Relaxed surfaces of MgCd3S4 (P-43m)

Miller indices refer to the conventional cell with roughly a = 5.8 Å. A slab's termination, or an adsorbate's site, needn't be the most stable one. Unless it was free, the lattice is the bulk crystal's, which may come from another functional.

A (110) slab (9 Cd, 3 Mg and 12 S atoms), relaxed in r2SCAN with the first 8 atoms held:
24
Lattice="5.8221 0 0 0 8.2337 0 0 0 24.7259" pbc="T T F"
S 1.418 4.117 11.307
S 1.418 0 11.414
Cd 2.911 2.058 11.361
Cd 2.911 6.175 11.361
Mg 0 0 13.419
S 4.405 2.005 13.419
Cd 0 4.117 13.419
S 4.405 6.229 13.419
S 1.39 0 7.071
S 1.288 4.117 7.193
Cd 2.552 2.074 7.683
Cd 2.552 6.159 7.683
Cd 0.059 0 9.216
S 4.435 2.1 9.319
Mg 0.009 4.117 9.256
S 4.435 6.133 9.319
S 1.445 0 15.403
S 1.45 4.117 15.512
Cd 2.955 2.054 15.556
Cd 2.955 6.18 15.556
Cd 5.444 0 17.122
Mg 5.501 4.117 17.138
S 4.329 2.118 17.67
S 4.329 6.116 17.67

A (100) slab (9 Cd, 3 Mg and 12 S atoms), relaxed in r2SCAN:
24
Lattice="5.8221 0 0 0 5.8221 0 0 0 31.8464" pbc="T T F"
Cd 2.911 0 8.362
S 4.596 1.581 8.644
S 1.226 4.241 8.644
Mg 0 0 10.107
Cd 2.911 2.911 10.071
S 1.446 1.4 11.52
S 4.377 4.422 11.52
Cd 0 2.911 12.973
Cd 2.911 0 13.052
S 4.42 1.432 14.506
S 1.402 4.39 14.506
Mg 0 0 15.923
Cd 2.911 2.911 15.923
S 1.432 1.402 17.341
S 4.39 4.42 17.341
Cd 0 2.911 18.795
Cd 2.911 0 18.873
S 4.422 1.446 20.327
S 1.4 4.377 20.327
Mg 0 0 21.74
Cd 2.911 2.911 21.775
S 1.581 1.226 23.203
S 4.241 4.596 23.203
Cd 0 2.911 23.484

A (210) slab (12 Cd, 4 Mg and 16 S atoms), relaxed in r2SCAN with the first 14 atoms held:
32
Lattice="5.8221 0 0 0 13.0187 0 0 0 26.0968" pbc="T T F"
Cd 2.911 3.906 11.096
Mg 0 10.415 11.096
S 4.405 12.317 11.73
S 1.418 5.841 11.798
Cd 0 1.302 12.397
Cd 2.911 7.811 12.397
S 1.418 9.781 12.997
S 4.405 3.306 13.065
Mg 0 5.207 13.699
Cd 2.911 11.717 13.699
S 4.405 7.109 14.333
S 1.418 0.634 14.401
Cd 2.911 2.604 15.001
Cd 0 9.113 15.001
S 4.152 0.906 7.77
Cd 5.751 12.289 8.254
Mg 5.365 2.643 8.935
S 4.205 4.668 9.046
S 1.523 10.867 9.178
Cd 2.845 12.933 9.804
Cd 5.391 6.491 10.219
S 1.378 1.957 10.353
S 4.29 8.647 10.439
S 1.29 4.436 15.618
S 4.366 11.131 15.712
Cd 2.502 6.525 15.851
Mg 5.751 0.079 16.287
S 4.541 2.092 16.943
S 1.276 8.308 17.057
Cd 2.423 10.429 17.131
Cd 2.849 0.787 17.858
S 1.148 12.259 18.29

A (310) slab (18 Cd, 6 Mg and 24 S atoms), relaxed in r2SCAN with the first 24 atoms held:
48
Lattice="5.8221 0 0 0 18.4112 0 0 0 28.1884" pbc="T T F"
Cd 2.911 2.762 11.793
S 4.405 7.413 11.817
Cd 2.911 11.967 11.793
S 4.405 16.522 11.769
Cd 0 0 12.713
Mg 0 9.206 12.713
S 1.418 13.832 12.665
S 1.418 4.579 12.761
Cd 2.911 6.444 13.634
S 4.405 10.999 13.61
Cd 2.911 15.65 13.634
S 4.405 1.889 13.658
S 1.418 8.309 14.506
Mg 0 3.682 14.554
Cd 0 12.888 14.554
S 1.418 17.467 14.603
Cd 2.911 0.921 15.475
S 4.405 5.475 15.451
Cd 2.911 10.126 15.475
S 4.405 14.777 15.499
S 1.418 2.786 16.348
Cd 0 7.364 16.396
S 1.418 11.943 16.444
Mg 0 16.57 16.396
S 4.143 0.176 8.048
Cd 5.74 16.907 8.321
S 1.517 15.385 9.061
Mg 5.348 1.741 9.449
S 4.182 3.728 9.812
S 4.22 13.093 9.875
Cd 2.828 17.375 9.956
Cd 5.812 11.403 10.125
S 1.376 0.915 10.767
S 1.593 9.934 10.947
Mg 5.793 14.69 10.883
Cd 5.427 5.316 11.216
Cd 2.545 4.82 16.955
S 4.604 0.114 17.263
Cd 2.87 13.866 17.316
S 4.363 9.283 17.4
Cd 2.905 17.154 18.061
Mg 5.732 11.161 18.227
S 1.219 15.552 18.293
S 1.253 6.357 18.381
Cd 2.407 8.446 18.718
S 4.526 13.087 19.148
Cd 2.828 11.68 19.891
S 1.127 10.097 20.123

A (110) slab (18 Cd, 6 Mg and 24 S atoms), relaxed in r2SCAN:
48
Lattice="8.2337 0 0 0 11.6443 0 0 0 26.8382" pbc="T T F"
S 0 10.18 7.036
S 4.117 10.274 7.179
Cd 2.06 9.132 7.745
Cd 6.173 9.132 7.745
Cd 0 0.2 8.998
Mg 4.117 0.144 9.118
S 2.12 1.504 9.113
S 6.113 1.504 9.113
S 2.105 7.116 9.301
S 6.129 7.116 9.301
Mg 4.117 5.929 9.838
Cd 0 5.962 9.924
S 0 10.206 11.212
S 4.117 10.183 11.155
Cd 2.058 2.671 11.256
Cd 6.176 2.671 11.256
Cd 2.046 8.75 11.433
Cd 6.188 8.75 11.433
S 4.117 4.228 11.466
S 0 4.209 11.613
Mg 0 11.529 13.264
Cd 4.117 11.534 13.292
S 2.002 1.316 13.446
S 6.232 1.316 13.446
S 2.002 7.138 13.392
S 6.232 7.138 13.392
Cd 4.117 5.712 13.547
Mg 0 5.707 13.574
S 0 10.031 15.225
Cd 2.046 2.928 15.405
Cd 6.188 2.928 15.405
S 4.117 10.05 15.372
S 0 4.384 15.626
Cd 2.058 8.493 15.582
Cd 6.176 8.493 15.582
S 4.117 4.361 15.683
Cd 0 0.14 16.914
Mg 4.117 0.107 17
S 2.105 1.293 17.537
S 6.129 1.293 17.537
Mg 4.117 5.966 17.72
S 2.12 7.326 17.725
S 6.113 7.326 17.725
Cd 0 6.023 17.84
Cd 2.06 3.31 19.093
Cd 6.173 3.31 19.093
S 4.117 4.452 19.659
S 0 4.358 19.802
